Relaxed structures from a DFT study of the C vacancy at the Si core of the basal 90° Shockley partial in SiC (P63mc)

They can include metastable forms and reference structures, such as a clean host or a free molecule. Learned potentials proposed many of the starting structures, and made any amorphous part.

The defect in the dipole's cell (C447Si448, charge -1, net moment 1 μB), relaxed in r2SCAN:
895
Lattice="19.5527 -20.1928 -1.5565 17.7566 20.1928 1.5522 0 0 12.3107" pbc="T T T"
Si 8.976 -2.386 -0.185
C 8.892 -5.502 -0.062
C 17.571 -17.967 -0.007
Si 19.361 -17.343 -0.005
C 19.449 -15.449 -0.007
Si 15.932 -14.797 -0.004
Si 21.237 -14.823 -0.01
C 15.968 -12.906 -0.007
C 21.281 -12.921 -0.014
Si 14.203 -12.276 -0.006
Si 19.509 -12.288 -0.011
Si 24.851 -12.308 -0.023
C 14.205 -10.401 -0.009
C 19.521 -10.395 -0.013
C 24.866 -10.397 -0.02
Si 12.429 -9.791 -0.01
Si 17.742 -9.765 -0.011
Si 28.433 -9.761 -0.023
Si 23.087 -9.75 -0.017
C 12.414 -7.915 -0.017
C 17.724 -7.872 -0.012
C 23.084 -7.837 -0.017
C 28.445 -7.835 -0.02
Si 8.885 -7.352 -0.033
Si 14.174 -7.283 -0.011
Si 19.494 -7.238 -0.013
Si 24.869 -7.183 -0.021
Si 30.24 -7.214 -0.02
C 14.134 -5.405 -0.01
C 19.443 -5.348 -0.014
C 24.849 -5.266 -0.023
C 30.272 -5.31 -0.021
Si 10.647 -4.887 -0.019
Si 5.41 -4.81 -0.02
Si 15.879 -4.748 -0.009
Si 21.21 -4.7 -0.019
Si 32.087 -4.697 -0.013
Si 26.644 -4.571 -0.017
C 10.655 -3.055 -0.01
C 5.491 -2.924 -0.018
C 15.778 -2.857 -0.003
C 21.096 -2.807 -0.023
C 32.179 -2.795 -0.01
C 26.621 -2.584 -0.002
Si 13.993 -2.254 0.001
Si 3.789 -2.237 0.012
Si 19.277 -2.196 -0.013
Si 24.69 -2.079 -0.032
Si 30.39 -2.129 -0.028
C 13.788 -0.366 0.024
C 19.065 -0.311 -0.01
C 36.003 -0.305 0.001
C 4.053 -0.344 0.073
Si 5.93 0.244 0.123
Si 11.994 0.228 0.069
Si 27.19 0.569 0.375
Si 9.407 0.204 1.201
C 8.073 -3.026 1.362
Si 25.105 0.547 1.403
C 8.967 2.095 1.411
C 20.225 -17.98 1.538
Si 22.033 -17.362 1.539
C 22.115 -15.465 1.53
C 16.802 -15.433 1.534
Si 23.915 -14.85 1.521
Si 18.578 -14.809 1.531
C 13.324 -12.882 1.534
C 18.621 -12.912 1.528
C 23.951 -12.938 1.518
Si 16.854 -12.282 1.53
Si 22.176 -12.293 1.523
C 11.549 -10.409 1.531
C 16.86 -10.398 1.528
C 22.192 -10.392 1.522
C 27.539 -10.409 1.515
Si 9.773 -9.806 1.528
Si 15.084 -9.777 1.53
Si 20.41 -9.759 1.526
Si 25.762 -9.749 1.517
C 9.766 -7.94 1.514
C 15.066 -7.893 1.527
C 20.397 -7.858 1.525
C 25.766 -7.826 1.518
Si 11.532 -7.325 1.528
Si 16.828 -7.256 1.528
Si 22.175 -7.217 1.522
Si 27.551 -7.174 1.516
C 6.258 -5.453 1.517
C 11.512 -5.463 1.53
C 16.777 -5.37 1.528
C 22.131 -5.322 1.519
C 27.56 -5.248 1.518
Si 8.031 -4.875 1.458
Si 13.245 -4.787 1.528
Si 18.533 -4.724 1.526
Si 23.91 -4.657 1.512
Si 29.388 -4.651 1.521
C 2.889 -2.869 1.543
C 13.171 -2.896 1.539
C 18.419 -2.831 1.526
C 23.806 -2.761 1.501
C 29.461 -2.757 1.525
Si 6.373 -2.356 1.527
Si 11.399 -2.311 1.525
Si 16.617 -2.216 1.536
Si 21.962 -2.166 1.513
Si 33.12 -2.177 1.533
C 21.72 -0.285 1.509
C 33.356 -0.284 1.516
Si 19.913 0.331 1.527
Si 35.153 0.334 1.533
C 14.384 2.177 1.547
C 19.728 2.223 1.538
Si 5.177 2.797 1.544
Si 10.753 2.757 1.513
Si 16.157 2.821 1.542
Si 21.474 2.867 1.537
C 5.245 4.697 1.534
C 10.687 4.659 1.528
C 16.068 4.712 1.54
C 21.395 4.755 1.546
Si 7.053 5.308 1.506
Si 12.47 5.314 1.536
Si 17.84 5.355 1.541
C 7.076 7.229 1.522
C 12.444 7.224 1.537
C 17.798 7.251 1.542
Si 10.654 7.853 1.533
Si 16.014 7.869 1.541
Si 21.341 7.892 1.546
C 10.659 9.768 1.536
C 16.008 9.764 1.541
C 21.328 9.77 1.544
C 26.644 9.781 1.543
Si 14.23 10.4 1.54
Si 19.558 10.398 1.543
Si 24.868 10.387 1.543
C 14.254 12.305 1.542
C 19.573 12.289 1.544
C 24.867 12.255 1.537
Si 16.041 12.929 1.544
Si 21.348 12.901 1.542
C 16.098 14.823 1.548
C 21.39 14.783 1.544
Si 17.892 15.45 1.549
Si 27.673 -2.051 1.571
C 11.158 -0.421 1.591
C 1.34 -0.316 1.555
C 16.398 -0.331 1.553
Si 3.147 0.303 1.57
Si 14.576 0.284 1.579
Si 29.921 0.392 1.557
C 3.348 2.195 1.553
C 30.079 2.29 1.577
C 24.905 2.401 1.552
Si 31.848 2.891 1.558
Si 26.658 3 1.622
C 31.917 4.779 1.554
C 26.657 4.861 1.591
Si 23.146 5.414 1.557
Si 28.42 5.46 1.561
C 23.116 7.293 1.553
C 28.424 7.327 1.551
Si 26.649 7.919 1.556
C 18.005 17.347 1.557
Si 16.254 17.993 1.555
C 6.744 -0.521 1.759
C 28.163 -0.217 1.784
C 8.278 -0.526 2.472
Si 8.81 -2.356 2.905
Si 8.885 -7.339 3.048
C 8.881 -5.478 3.021
Si 10.621 -4.831 3.05
C 26.579 -2.677 3.043
Si 24.694 -2.106 3.025
C 24.41 -0.226 2.995
C 30.818 -0.247 3.047
Si 22.565 0.364 3.04
Si 7.939 2.719 2.97
C 7.952 4.641 3.023
C 17.567 -17.965 3.076
Si 19.357 -17.342 3.075
C 19.447 -15.448 3.071
Si 15.943 -14.784 3.074
Si 21.235 -14.822 3.067
C 15.975 -12.898 3.071
C 21.28 -12.92 3.063
Si 14.205 -12.279 3.074
Si 19.508 -12.287 3.067
Si 24.853 -12.31 3.054
C 14.207 -10.405 3.07
C 19.52 -10.395 3.065
C 24.867 -10.397 3.057
Si 12.432 -9.796 3.069
Si 17.742 -9.766 3.068
Si 23.086 -9.752 3.061
Si 28.432 -9.757 3.055
C 12.42 -7.926 3.062
C 17.723 -7.873 3.066
C 23.08 -7.841 3.061
C 28.443 -7.827 3.058
Si 14.176 -7.284 3.064
Si 19.494 -7.238 3.064
Si 24.863 -7.191 3.057
Si 30.237 -7.205 3.066
C 14.137 -5.406 3.063
C 19.442 -5.349 3.064
C 24.838 -5.281 3.053
C 30.266 -5.29 3.074
Si 5.41 -4.816 3.066
Si 15.879 -4.746 3.068
Si 21.21 -4.702 3.058
Si 32.089 -4.698 3.07
Si 26.629 -4.606 3.051
C 5.497 -2.938 3.074
C 10.577 -2.936 3.055
C 15.775 -2.852 3.073
C 21.094 -2.809 3.054
C 32.185 -2.804 3.08
Si 3.784 -2.246 3.082
Si 13.985 -2.248 3.083
Si 19.276 -2.196 3.064
Si 30.411 -2.109 3.071
C 13.704 -0.366 3.137
C 3.97 -0.348 3.113
C 19.058 -0.312 3.062
C 35.996 -0.302 3.085
Si 5.763 0.241 3.147
Si 0.497 0.321 3.099
Si 17.257 0.311 3.079
Si 32.557 0.358 3.071
C 6.065 2.132 3.067
C 11.663 2.119 3.084
C 17.073 2.204 3.078
C 22.353 2.251 3.08
C 32.706 2.254 3.09
Si 13.455 2.781 3.087
Si 18.829 2.844 3.075
Si 24.07 2.935 3.102
Si 34.477 2.869 3.086
Si 29.272 2.998 3.112
C 13.377 4.68 3.077
C 18.741 4.732 3.079
C 24.026 4.809 3.106
C 29.296 4.854 3.095
Si 9.757 5.278 3.062
Si 15.158 5.334 3.08
Si 20.501 5.376 3.082
Si 31.065 5.435 3.092
Si 25.778 5.453 3.119
C 9.757 7.206 3.071
C 15.122 7.237 3.079
C 20.462 7.266 3.084
C 25.766 7.32 3.1
Si 7.977 7.864 3.065
Si 13.334 7.858 3.078
Si 18.684 7.879 3.081
Si 23.992 7.91 3.091
Si 29.308 7.919 3.09
C 13.334 9.763 3.079
C 18.672 9.767 3.081
C 23.983 9.777 3.083
Si 11.555 10.415 3.077
Si 16.899 10.399 3.081
Si 22.211 10.394 3.082
C 11.573 12.334 3.081
C 16.92 12.297 3.082
C 22.218 12.275 3.081
Si 13.369 12.947 3.081
Si 18.7 12.919 3.084
Si 23.992 12.871 3.075
C 13.417 14.846 3.084
C 18.755 14.809 3.087
Si 20.539 15.429 3.085
Si 15.224 15.466 3.087
C 15.333 17.363 3.093
Si 18.91 17.98 3.097
Si 11.824 0.219 3.185
C 27.523 2.387 3.171
Si 27.874 0.575 3.472
Si 8.339 0.214 4.293
C 8.059 -3.005 4.496
Si 29.962 0.539 4.509
C 8.794 2.082 4.501
C 20.222 -17.979 4.614
Si 22.029 -17.359 4.614
C 22.114 -15.464 4.605
C 16.797 -15.437 4.614
Si 18.576 -14.811 4.611
Si 23.915 -14.849 4.596
C 13.319 -12.892 4.613
C 18.62 -12.914 4.607
C 23.951 -12.938 4.593
Si 16.852 -12.283 4.611
Si 22.176 -12.294 4.6
C 11.549 -10.411 4.608
C 16.859 -10.398 4.608
C 22.191 -10.393 4.6
C 27.539 -10.411 4.591
Si 9.774 -9.808 4.603
Si 15.084 -9.777 4.609
Si 20.409 -9.759 4.604
Si 25.761 -9.751 4.596
C 9.768 -7.943 4.586
C 15.065 -7.891 4.605
C 20.396 -7.858 4.603
C 25.762 -7.829 4.597
Si 11.531 -7.323 4.591
Si 16.827 -7.256 4.605
Si 22.174 -7.219 4.6
Si 27.547 -7.176 4.599
C 6.259 -5.459 4.598
C 11.51 -5.457 4.582
C 16.777 -5.37 4.606
C 22.131 -5.322 4.598
C 27.538 -5.246 4.604
Si 8.023 -4.867 4.557
Si 13.252 -4.798 4.602
Si 18.533 -4.724 4.604
Si 23.911 -4.663 4.593
Si 29.341 -4.604 4.6
C 2.891 -2.863 4.623
C 13.185 -2.917 4.611
C 18.42 -2.831 4.604
C 23.816 -2.761 4.581
C 29.34 -2.633 4.601
Si 11.418 -2.364 4.625
Si 6.377 -2.298 4.609
Si 16.62 -2.216 4.612
Si 21.96 -2.167 4.591
Si 33.125 -2.176 4.613
Si 27.378 -2.059 4.65
C 1.354 -0.316 4.648
C 16.413 -0.33 4.618
C 21.697 -0.288 4.571
C 33.355 -0.284 4.626
Si 14.602 0.286 4.637
Si 19.9 0.33 4.595
Si 35.149 0.336 4.629
Si 25.118 0.392 4.598
C 3.362 2.189 4.637
C 14.4 2.18 4.62
C 19.72 2.222 4.613
C 24.952 2.292 4.635
C 30.137 2.393 4.641
Si 10.684 2.684 4.596
Si 5.197 2.783 4.628
Si 16.165 2.824 4.617
Si 21.463 2.867 4.615
Si 31.884 2.934 4.633
C 10.654 4.618 4.607
C 5.252 4.688 4.614
C 16.073 4.713 4.617
C 21.391 4.755 4.622
C 31.937 4.808 4.629
Si 7.061 5.295 4.585
Si 12.452 5.294 4.613
Si 17.842 5.356 4.618
Si 23.139 5.421 4.631
Si 28.421 5.446 4.644
C 7.078 7.221 4.6
C 12.435 7.214 4.614
C 17.799 7.252 4.62
C 23.112 7.297 4.628
C 28.423 7.317 4.631
Si 10.651 7.854 4.61
Si 16.015 7.869 4.618
Si 21.339 7.893 4.623
Si 26.649 7.916 4.635
C 10.657 9.77 4.613
C 16.008 9.764 4.619
C 21.327 9.771 4.621
C 26.644 9.778 4.621
Si 14.231 10.402 4.617
Si 19.557 10.398 4.621
Si 24.87 10.388 4.62
C 14.254 12.308 4.619
C 19.572 12.289 4.622
C 24.869 12.259 4.614
Si 16.042 12.93 4.621
Si 21.347 12.9 4.621
C 16.099 14.823 4.625
C 21.39 14.782 4.622
Si 17.892 15.452 4.627
C 18.005 17.35 4.635
Si 16.252 17.994 4.634
C 6.593 -0.401 4.689
Si 3.174 0.299 4.67
Si 26.664 2.977 4.694
C 26.657 4.84 4.661
C 11.028 -0.534 4.834
C 26.882 -0.232 4.805
C 9.485 -0.554 5.512
Si 8.977 -2.385 5.97
C 19.447 -15.451 6.15
Si 21.236 -14.824 6.146
C 15.965 -12.909 6.148
C 21.28 -12.922 6.141
Si 19.508 -12.289 6.145
Si 24.851 -12.309 6.132
C 14.204 -10.405 6.147
C 19.52 -10.396 6.143
C 24.865 -10.399 6.135
Si 12.429 -9.792 6.146
Si 17.742 -9.766 6.146
Si 23.084 -9.754 6.139
Si 28.434 -9.763 6.13
C 12.414 -7.916 6.138
C 17.723 -7.873 6.144
C 23.077 -7.845 6.139
C 28.445 -7.838 6.132
Si 8.885 -7.352 6.122
Si 14.174 -7.283 6.144
Si 19.493 -7.239 6.142
Si 24.86 -7.197 6.138
Si 30.237 -7.21 6.128
C 8.892 -5.502 6.093
C 14.134 -5.405 6.145
C 19.441 -5.349 6.142
C 24.831 -5.288 6.139
C 30.265 -5.297 6.123
Si 10.647 -4.887 6.136
Si 5.41 -4.81 6.135
Si 15.88 -4.748 6.146
Si 21.209 -4.702 6.138
Si 32.082 -4.692 6.138
C 10.655 -3.055 6.145
C 5.491 -2.924 6.138
C 21.094 -2.807 6.135
C 32.165 -2.789 6.138
Si 19.276 -2.195 6.143
Si 30.371 -2.111 6.132
C 19.062 -0.31 6.148
C 24.233 -0.26 6.099
C 30.63 -0.22 6.118
Si 22.494 0.353 6.125
Si 32.474 0.365 6.146
C 11.69 2.12 6.14
C 22.342 2.25 6.149
Si 7.951 2.723 6.089
C 7.956 4.644 6.123
Si 9.758 5.282 6.141
C 9.758 7.208 6.147
Si 7.977 7.863 6.141
C 17.565 -17.968 6.153
Si 19.357 -17.345 6.153
Si 15.926 -14.802 6.152
Si 14.2 -12.282 6.151
Si 26.623 -4.623 6.166
C 15.779 -2.856 6.151
C 26.564 -2.699 6.211
Si 13.994 -2.254 6.156
Si 3.79 -2.237 6.168
Si 24.65 -2.114 6.153
C 13.789 -0.366 6.179
C 4.053 -0.344 6.229
C 35.999 -0.304 6.164
Si 11.994 0.228 6.224
Si 0.489 0.322 6.176
Si 17.249 0.311 6.162
C 6.096 2.141 6.184
C 17.07 2.204 6.159
C 32.687 2.252 6.172
C 27.504 2.353 6.242
Si 13.467 2.793 6.15
Si 18.828 2.841 6.156
Si 24.062 2.939 6.157
Si 29.255 2.94 6.195
Si 34.467 2.863 6.169
C 13.382 4.686 6.152
C 18.74 4.73 6.158
C 24.022 4.81 6.162
C 29.286 4.817 6.181
Si 15.161 5.337 6.154
Si 20.501 5.374 6.161
Si 25.78 5.44 6.195
Si 31.054 5.419 6.17
C 15.124 7.239 6.156
C 20.462 7.265 6.162
C 25.767 7.312 6.176
Si 13.334 7.857 6.152
Si 18.683 7.879 6.159
Si 23.993 7.907 6.167
Si 29.307 7.915 6.169
C 13.334 9.762 6.154
C 18.672 9.766 6.159
C 23.984 9.775 6.159
Si 11.556 10.412 6.152
Si 16.899 10.399 6.158
Si 22.212 10.393 6.16
C 11.577 12.327 6.153
C 16.92 12.297 6.16
C 22.218 12.273 6.159
Si 13.37 12.946 6.158
Si 18.7 12.92 6.161
Si 23.993 12.868 6.154
C 13.421 14.844 6.163
C 18.755 14.81 6.164
Si 20.54 15.432 6.164
Si 15.225 15.465 6.165
C 15.336 17.363 6.171
Si 18.912 17.981 6.177
Si 5.93 0.244 6.279
Si 27.166 0.531 6.543
Si 9.408 0.204 7.356
C 8.073 -3.026 7.518
Si 8.031 -4.875 7.613
Si 25.077 0.544 7.56
C 8.967 2.095 7.566
C 20.224 -17.981 7.694
Si 22.032 -17.363 7.694
C 22.114 -15.466 7.686
C 16.795 -15.438 7.69
Si 23.915 -14.851 7.676
Si 18.573 -14.812 7.687
C 13.319 -12.894 7.69
C 18.618 -12.915 7.684
C 23.951 -12.939 7.673
Si 16.851 -12.286 7.686
Si 22.176 -12.295 7.679
C 11.549 -10.411 7.685
C 16.859 -10.4 7.684
C 22.191 -10.395 7.678
C 27.54 -10.412 7.67
Si 9.773 -9.807 7.683
Si 15.084 -9.779 7.685
Si 20.409 -9.761 7.681
Si 25.761 -9.755 7.673
C 9.767 -7.941 7.669
C 15.065 -7.894 7.682
C 20.394 -7.861 7.681
C 25.764 -7.836 7.675
Si 11.532 -7.325 7.683
Si 16.827 -7.256 7.683
Si 22.171 -7.223 7.679
Si 27.553 -7.194 7.676
C 6.258 -5.453 7.672
C 11.512 -5.463 7.684
C 16.777 -5.37 7.684
C 22.124 -5.328 7.678
C 27.563 -5.285 7.679
Si 13.246 -4.787 7.684
Si 18.533 -4.724 7.682
Si 23.901 -4.671 7.68
Si 29.389 -4.669 7.678
C 2.889 -2.869 7.698
C 13.171 -2.896 7.694
C 18.419 -2.831 7.683
C 23.786 -2.776 7.682
C 29.461 -2.78 7.682
Si 6.374 -2.357 7.682
Si 11.4 -2.311 7.68
Si 16.617 -2.216 7.692
Si 21.951 -2.169 7.68
Si 33.114 -2.178 7.684
Si 27.66 -2.107 7.725
C 11.158 -0.421 7.746
C 1.34 -0.316 7.712
C 16.397 -0.331 7.71
C 21.701 -0.288 7.683
C 33.328 -0.284 7.685
Si 3.147 0.303 7.726
Si 14.576 0.284 7.735
Si 19.904 0.33 7.692
Si 35.138 0.334 7.696
Si 29.858 0.38 7.72
C 3.348 2.195 7.709
C 14.384 2.177 7.702
C 19.725 2.223 7.694
C 30.061 2.274 7.731
C 24.895 2.395 7.708
Si 5.177 2.797 7.7
Si 10.753 2.756 7.668
Si 16.157 2.821 7.698
Si 21.471 2.867 7.694
Si 31.831 2.882 7.714
C 5.245 4.697 7.69
C 10.687 4.658 7.683
C 16.068 4.712 7.695
C 21.394 4.754 7.7
C 26.658 4.838 7.742
C 31.91 4.772 7.708
Si 7.054 5.308 7.661
Si 12.47 5.314 7.691
Si 17.839 5.355 7.697
Si 23.144 5.413 7.707
Si 28.417 5.444 7.72
C 7.076 7.229 7.677
C 12.444 7.224 7.692
C 17.798 7.251 7.697
C 23.115 7.292 7.704
C 28.423 7.316 7.707
Si 10.654 7.852 7.688
Si 16.014 7.869 7.696
Si 21.341 7.891 7.7
Si 26.65 7.915 7.71
C 10.659 9.767 7.69
C 16.008 9.763 7.697
C 21.328 9.77 7.699
C 26.645 9.779 7.698
Si 14.23 10.4 7.695
Si 19.558 10.398 7.698
Si 24.869 10.385 7.698
C 14.254 12.305 7.696
C 19.573 12.289 7.699
C 24.868 12.254 7.692
Si 16.041 12.929 7.699
Si 21.348 12.901 7.698
C 16.098 14.823 7.703
C 21.391 14.783 7.699
Si 17.892 15.451 7.704
C 18.005 17.347 7.712
Si 16.253 17.994 7.711
Si 26.658 2.964 7.792
C 6.745 -0.521 7.914
C 28.118 -0.272 7.898
C 8.278 -0.526 8.627
Si 8.81 -2.356 9.061
Si 7.94 2.719 9.126
C 17.562 -17.968 9.229
Si 19.354 -17.344 9.229
C 19.445 -15.45 9.226
Si 15.933 -14.793 9.229
Si 21.234 -14.823 9.223
C 15.97 -12.904 9.226
C 21.279 -12.921 9.219
Si 14.202 -12.283 9.228
Si 19.507 -12.289 9.222
Si 24.853 -12.311 9.21
C 14.206 -10.407 9.224
C 19.52 -10.396 9.221
C 24.867 -10.4 9.213
Si 12.431 -9.796 9.223
Si 17.741 -9.768 9.223
Si 23.084 -9.756 9.216
Si 28.434 -9.763 9.212
C 12.42 -7.926 9.216
C 17.722 -7.874 9.222
C 23.078 -7.847 9.216
C 28.445 -7.839 9.217
Si 8.885 -7.339 9.203
Si 14.176 -7.284 9.219
Si 19.493 -7.24 9.22
Si 24.861 -7.2 9.214
Si 30.24 -7.219 9.218
C 8.881 -5.478 9.176
C 14.137 -5.406 9.219
C 19.44 -5.351 9.22
C 24.834 -5.298 9.213
C 30.276 -5.317 9.222
Si 5.41 -4.816 9.221
Si 10.621 -4.831 9.205
Si 15.879 -4.746 9.223
Si 21.207 -4.704 9.217
Si 32.091 -4.704 9.222
Si 26.628 -4.631 9.206
C 5.497 -2.938 9.229
C 10.577 -2.936 9.21
C 15.775 -2.853 9.229
C 21.088 -2.812 9.217
C 32.193 -2.808 9.227
C 26.584 -2.732 9.186
Si 3.785 -2.247 9.237
Si 13.984 -2.248 9.238
Si 19.273 -2.197 9.223
Si 24.711 -2.11 9.19
Si 30.417 -2.136 9.227
C 19.053 -0.313 9.224
C 30.732 -0.253 9.232
C 35.992 -0.304 9.239
C 24.434 -0.223 9.165
Si 17.255 0.311 9.238
Si 22.579 0.363 9.205
Si 32.504 0.355 9.238
C 6.065 2.131 9.223
C 11.663 2.119 9.239
C 17.073 2.205 9.234
C 32.684 2.247 9.248
C 22.353 2.252 9.235
Si 13.455 2.781 9.242
Si 18.829 2.844 9.232
Si 34.462 2.863 9.243
C 7.952 4.641 9.179
C 13.377 4.68 9.233
C 18.741 4.732 9.235
Si 9.758 5.278 9.217
Si 15.158 5.334 9.235
Si 20.502 5.376 9.238
Si 31.05 5.416 9.247
C 9.757 7.205 9.226
C 15.123 7.237 9.235
C 20.462 7.266 9.239
Si 7.977 7.862 9.22
Si 13.334 7.858 9.233
Si 18.684 7.879 9.236
Si 23.993 7.907 9.244
Si 29.307 7.915 9.244
C 13.334 9.762 9.234
C 18.672 9.767 9.237
C 23.983 9.775 9.237
Si 11.555 10.413 9.229
Si 16.899 10.399 9.236
Si 22.212 10.394 9.237
C 11.573 12.332 9.228
C 16.92 12.297 9.237
C 22.218 12.274 9.236
Si 13.368 12.947 9.233
Si 18.7 12.92 9.239
Si 23.992 12.87 9.23
C 13.416 14.845 9.234
C 18.755 14.809 9.242
Si 20.539 15.429 9.241
Si 15.222 15.466 9.24
C 15.329 17.365 9.244
C 13.703 -0.366 9.292
C 3.971 -0.348 9.268
Si 5.764 0.241 9.302
Si 11.824 0.219 9.34
Si 0.495 0.32 9.254
C 27.489 2.305 9.333
Si 29.222 2.941 9.268
Si 24.063 2.953 9.254
C 24.023 4.822 9.255
C 29.282 4.82 9.254
Si 25.782 5.448 9.27
C 25.768 7.317 9.252
Si 18.91 17.98 9.252
Si 27.629 0.262 9.814
Si 8.34 0.214 10.449
C 23.951 -12.938 10.749
C 27.539 -10.413 10.748
C 9.767 -7.943 10.742
Si 11.531 -7.323 10.746
C 11.51 -5.457 10.738
Si 8.023 -4.867 10.712
Si 23.914 -4.658 10.747
C 8.059 -3.005 10.651
C 23.823 -2.758 10.737
C 29.422 -2.722 10.748
Si 21.968 -2.167 10.746
Si 27.554 -2.024 10.684
C 21.707 -0.288 10.728
Si 25.251 0.503 10.727
Si 29.849 0.503 10.721
C 8.795 2.081 10.657
Si 7.061 5.294 10.741
C 20.223 -17.979 10.766
Si 22.03 -17.359 10.768
C 22.114 -15.464 10.76
C 16.796 -15.438 10.768
Si 18.575 -14.812 10.765
Si 23.915 -14.849 10.751
C 13.322 -12.889 10.769
C 18.619 -12.914 10.762
Si 16.851 -12.285 10.764
Si 22.176 -12.294 10.756
C 11.55 -10.409 10.763
C 16.859 -10.399 10.763
C 22.191 -10.393 10.757
Si 9.774 -9.807 10.758
Si 15.083 -9.777 10.762
Si 20.41 -9.759 10.759
Si 25.762 -9.752 10.752
C 15.064 -7.891 10.76
C 20.397 -7.858 10.759
C 25.765 -7.831 10.753
Si 16.827 -7.256 10.76
Si 22.175 -7.217 10.755
Si 27.549 -7.178 10.756
C 6.259 -5.459 10.753
C 16.776 -5.37 10.761
C 22.133 -5.321 10.754
C 27.551 -5.252 10.756
Si 13.252 -4.798 10.758
Si 18.532 -4.724 10.76
Si 29.37 -4.637 10.752
C 2.891 -2.864 10.778
C 13.185 -2.917 10.766
C 18.417 -2.832 10.762
Si 11.418 -2.364 10.78
Si 6.377 -2.298 10.765
Si 16.618 -2.216 10.768
Si 33.126 -2.18 10.766
C 6.594 -0.401 10.844
C 1.356 -0.317 10.8
C 16.41 -0.331 10.775
C 33.343 -0.288 10.774
Si 3.175 0.298 10.824
Si 14.601 0.286 10.793
Si 19.907 0.33 10.752
Si 35.142 0.333 10.78
C 3.363 2.189 10.792
C 14.4 2.18 10.776
C 19.723 2.223 10.769
C 24.936 2.36 10.788
C 30.096 2.352 10.802
Si 10.683 2.684 10.752
Si 5.197 2.783 10.783
Si 16.165 2.824 10.773
Si 21.467 2.869 10.77
Si 31.851 2.912 10.787
Si 26.672 2.983 10.836
C 10.654 4.618 10.763
C 5.252 4.687 10.77
C 16.073 4.713 10.773
C 21.393 4.757 10.777
C 26.661 4.849 10.815
C 31.923 4.792 10.786
Si 12.453 5.294 10.769
Si 17.842 5.357 10.774
Si 23.14 5.426 10.786
Si 28.422 5.445 10.796
C 7.079 7.221 10.755
C 12.436 7.213 10.77
C 17.8 7.252 10.775
C 23.113 7.301 10.783
C 28.426 7.318 10.786
Si 10.652 7.852 10.765
Si 16.015 7.869 10.773
Si 21.339 7.895 10.779
Si 26.651 7.915 10.788
C 10.659 9.767 10.767
C 16.008 9.764 10.774
C 21.327 9.772 10.776
C 26.644 9.778 10.775
Si 14.231 10.402 10.772
Si 19.557 10.399 10.776
Si 24.869 10.387 10.775
C 14.253 12.308 10.773
C 19.572 12.289 10.777
C 24.869 12.258 10.769
Si 16.041 12.93 10.776
Si 21.347 12.9 10.776
C 16.097 14.824 10.779
C 21.39 14.781 10.777
Si 17.891 15.452 10.781
C 18.004 17.35 10.789
Si 16.25 17.993 10.787
C 11.027 -0.534 10.99
C 9.485 -0.554 11.667
C 24.302 -0.23 12.215
Si 7.951 2.723 12.245
C 30.639 -0.236 12.274
Si 0.491 0.322 12.327
Si 17.25 0.311 12.317
Si 22.535 0.361 12.259
Si 32.479 0.361 12.297
C 6.096 2.141 12.339
C 11.69 2.12 12.295
C 17.071 2.204 12.315
C 32.683 2.249 12.322
C 22.348 2.254 12.305
Si 13.467 2.793 12.306
Si 18.83 2.841 12.311
Si 34.465 2.862 12.321
Si 24.061 2.958 12.314
C 7.956 4.644 12.279
C 13.382 4.686 12.308
C 18.741 4.731 12.313
C 24.023 4.824 12.323
C 29.291 4.83 12.338
Si 9.758 5.282 12.297
Si 15.161 5.337 12.309
Si 20.502 5.375 12.316
Si 25.782 5.449 12.347
Si 31.056 5.423 12.326
C 9.758 7.208 12.303
C 15.124 7.238 12.311
C 20.463 7.266 12.317
C 25.768 7.319 12.33
Si 7.977 7.862 12.297
Si 13.335 7.857 12.308
Si 18.684 7.879 12.315
Si 23.993 7.908 12.323
Si 29.309 7.919 12.322
C 13.335 9.761 12.309
C 18.672 9.767 12.315
C 23.983 9.776 12.315
Si 11.557 10.41 12.308
Si 16.899 10.399 12.314
Si 22.211 10.394 12.315
C 11.578 12.323 12.311
C 16.919 12.298 12.315
C 22.218 12.274 12.314
Si 13.37 12.944 12.314
Si 18.7 12.92 12.316
Si 23.992 12.868 12.309
C 13.421 14.842 12.318
C 18.754 14.81 12.319
Si 20.539 15.432 12.319
Si 15.225 15.464 12.32
C 15.337 17.362 12.326
Si 18.911 17.98 12.332
C 27.507 2.403 12.415
Si 29.254 2.956 12.355
